Relaxed structures from a DFT study of these cases:
- an inhibitor layer of benzenethiol (bound by PhSH → C6H5S* + ½ H2) on bare Cu(111)
- a full inhibitor layer of benzenethiol (bound by PhSH → C6H5S* + ½ H2) on bare Cu(111)

They can include metastable forms and reference structures, such as a clean host or a free molecule. Learned potentials proposed many of the starting structures, and made any amorphous part.

A slab (C42Cu108H35S7), relaxed in r2SCAN+rVV10 with the first 54 atoms held:
192
Lattice="13.0813 0 0 -6.5407 11.3288 0 0 0 25" pbc="T T F"
Cu 2.907 0 6
Cu 7.267 0 6
Cu 11.628 0 6
Cu 0.727 1.259 6
Cu 5.087 1.259 6
Cu 9.448 1.259 6
Cu -1.454 2.518 6
Cu 2.907 2.518 6
Cu 7.267 2.518 6
Cu 0.727 3.776 6
Cu 5.087 3.776 6
Cu 9.448 3.776 6
Cu -1.454 5.035 6
Cu 2.907 5.035 6
Cu 7.267 5.035 6
Cu -3.634 6.294 6
Cu 0.727 6.294 6
Cu 5.087 6.294 6
Cu -1.454 7.553 6
Cu 2.907 7.553 6
Cu 7.267 7.553 6
Cu -3.634 8.811 6
Cu 0.727 8.811 6
Cu 5.087 8.811 6
Cu -5.814 10.07 6
Cu -1.453 10.07 6
Cu 2.907 10.07 6
Cu 1.454 0 8.056
Cu 5.814 0 8.056
Cu 10.174 0 8.056
Cu -0.727 1.259 8.056
Cu 3.634 1.259 8.056
Cu 7.994 1.259 8.056
Cu 1.454 2.518 8.056
Cu 5.814 2.518 8.056
Cu 10.174 2.518 8.056
Cu -0.727 3.776 8.056
Cu 3.634 3.776 8.056
Cu 7.994 3.776 8.056
Cu -2.907 5.035 8.056
Cu 1.454 5.035 8.056
Cu 5.814 5.035 8.056
Cu -0.727 6.294 8.056
Cu 3.634 6.294 8.056
Cu 7.994 6.294 8.056
Cu -2.907 7.553 8.056
Cu 1.454 7.553 8.056
Cu 5.814 7.553 8.056
Cu -5.087 8.811 8.056
Cu -0.727 8.811 8.056
Cu 3.634 8.811 8.056
Cu -2.907 10.07 8.056
Cu 1.454 10.07 8.056
Cu 5.814 10.07 8.056
Cu 10.884 1.245 10.101
Cu 2.178 1.262 10.092
Cu 6.526 1.256 10.145
Cu 0 2.517 10.112
Cu 4.346 2.513 10.096
Cu 8.713 2.491 10.11
Cu 10.891 3.745 10.114
Cu 2.188 3.761 10.122
Cu 6.544 3.76 10.09
Cu 0.007 5.019 10.08
Cu 4.358 5.035 10.123
Cu 8.714 5.016 10.13
Cu -2.195 6.275 10.089
Cu 2.17 6.276 10.12
Cu 6.527 6.279 10.114
Cu -0.028 7.532 10.146
Cu 8.722 7.533 10.1
Cu 4.341 7.556 10.1
Cu -2.195 8.777 10.101
Cu 2.173 8.791 10.113
Cu 6.531 8.801 10.083
Cu -0.003 10.05 10.075
Cu -4.359 10.062 10.083
Cu 4.354 10.059 10.141
Cu -2.18 11.327 10.085
Cu 2.163 11.301 10.114
Cu 6.512 11.323 10.082
Cu 7.192 0 12.142
Cu 0.742 1.223 12.098
Cu 9.398 1.195 12.139
Cu 5.102 3.767 12.096
Cu -1.449 5.009 12.073
Cu 7.281 7.568 12.1
Cu 0.663 8.75 12.141
Cu -3.691 8.869 12.141
Cu -5.798 10.089 12.098
Cu -1.493 10.051 12.057
Cu -3.656 11.311 12.117
Cu 5.067 1.225 12.169
Cu -1.384 2.521 12.164
Cu 2.869 2.456 12.208
Cu 7.259 2.488 12.173
Cu 0.724 3.732 12.16
Cu 9.534 3.727 12.153
Cu 2.972 4.983 12.169
Cu 7.198 5.085 12.152
Cu 9.424 6.245 12.167
Cu 0.668 6.286 12.152
Cu 5.089 6.299 12.17
Cu -1.477 7.516 12.205
Cu 2.857 7.508 12.155
Cu 5.186 8.848 12.164
Cu 2.968 10.016 12.165
Cu 5.125 11.323 12.184
S 8.028 3.803 13.85
S 1.409 9.956 13.845
S 10.907 1.257 13.915
S 1.486 4.934 13.897
S 4.364 7.561 13.9
S 4.256 2.191 14.024
S -2.947 7.456 13.95
H -1.742 10.623 14.318
H -1.539 4.957 14.636
H 0.654 2.23 14.71
H 5.245 4.875 14.683
H 6.041 10.324 14.74
H 6.987 1.278 14.875
H 0.095 7.569 14.911
C -2.059 11.029 15.277
C 4.128 1.042 15.382
C 11.314 0.56 15.501
C 7.812 3.165 15.495
C 1.387 4.107 15.47
C -1.946 5.399 15.542
C -2.689 6.578 15.477
C 4.571 6.758 15.475
C 1.258 9.287 15.485
C 0.915 2.802 15.596
C 5.013 5.443 15.577
C 5.614 10.783 15.627
C 7.262 1.905 15.715
C 0.538 8.121 15.734
H -1.777 9.181 16.304
H 2.409 10.889 16.327
H 8.559 4.968 16.387
C -2.081 10.214 16.398
H 10.111 2.02 16.53
H 2.16 5.831 16.491
H 3.883 8.498 16.529
C 1.841 9.993 16.535
C 10.762 1.16 16.636
C 3.763 1.561 16.625
C 8.172 3.976 16.57
C 1.76 4.833 16.601
C -3.238 7.123 16.641
C 4.251 7.486 16.62
H -3.836 8.024 16.577
H 3.509 2.609 16.711
H -1.159 3.874 16.815
C -1.733 4.79 16.771
C 5.136 4.861 16.83
C 0.793 2.244 16.86
H 5.462 3.832 16.904
C 5.896 10.278 16.891
H 0.467 1.219 16.957
C 7.052 1.472 17.018
C 0.376 7.692 17.045
H 6.547 9.417 16.983
H 6.589 0.509 17.185
H -0.194 6.794 17.238
C -2.461 10.724 17.635
C 3.731 0.736 17.741
C 1.675 9.552 17.84
C 11.042 0.638 17.892
C 7.998 3.513 17.867
C 1.601 4.274 17.862
C -2.243 5.351 17.937
C -3.003 6.514 17.868
C 4.399 6.9 17.87
C 1.105 2.983 17.997
C 4.846 5.588 17.98
C 5.335 10.86 18.025
C 7.43 2.265 18.096
C 0.935 8.405 18.1
H -2.467 10.08 18.507
H 2.127 10.117 18.648
H 3.436 1.154 18.697
H 8.282 4.151 18.696
H 1.878 4.857 18.734
H 10.604 1.106 18.767
H -3.425 6.949 18.767
H 4.15 7.476 18.755
H -2.058 4.87 18.891
H 0.985 2.538 18.978
H 4.956 5.123 18.953
H 5.555 10.455 19.006
H 7.265 1.915 19.109
H 0.795 8.061 19.118
